Relaxed structures from a DFT study of a free-standing 0.65 nm diameter [100] nanowire of Nb (Im-3m); 6 atoms per repeat

They can include metastable forms, forms that only their symmetry keeps from distorting, and reference structures, such as a clean host or a free molecule. Many lattices were held, and may come from another functional.

A wire (6 Nb atoms), relaxed in PBEsol:
6
Lattice="3.3199 0 0 0 16.2 0 0 -8.1 14.0296" pbc="T F F"
Nb 0 4.05 5.854
Nb 1.66 1.936 6.021
Nb 1.66 6.164 6.021
Nb 0 1.936 8.009
Nb 0 6.164 8.009
Nb 1.66 4.05 8.176

A wire (6 Nb atoms), relaxed in r2SCAN:
6
Lattice="3.3199 0 0 0 16.2 0 0 -8.1 14.0296" pbc="T F F"
Nb 0 4.05 5.832
Nb 1.66 1.91 6.002
Nb 1.66 6.19 6.002
Nb 0 1.91 8.027
Nb 0 6.19 8.027
Nb 1.66 4.05 8.197
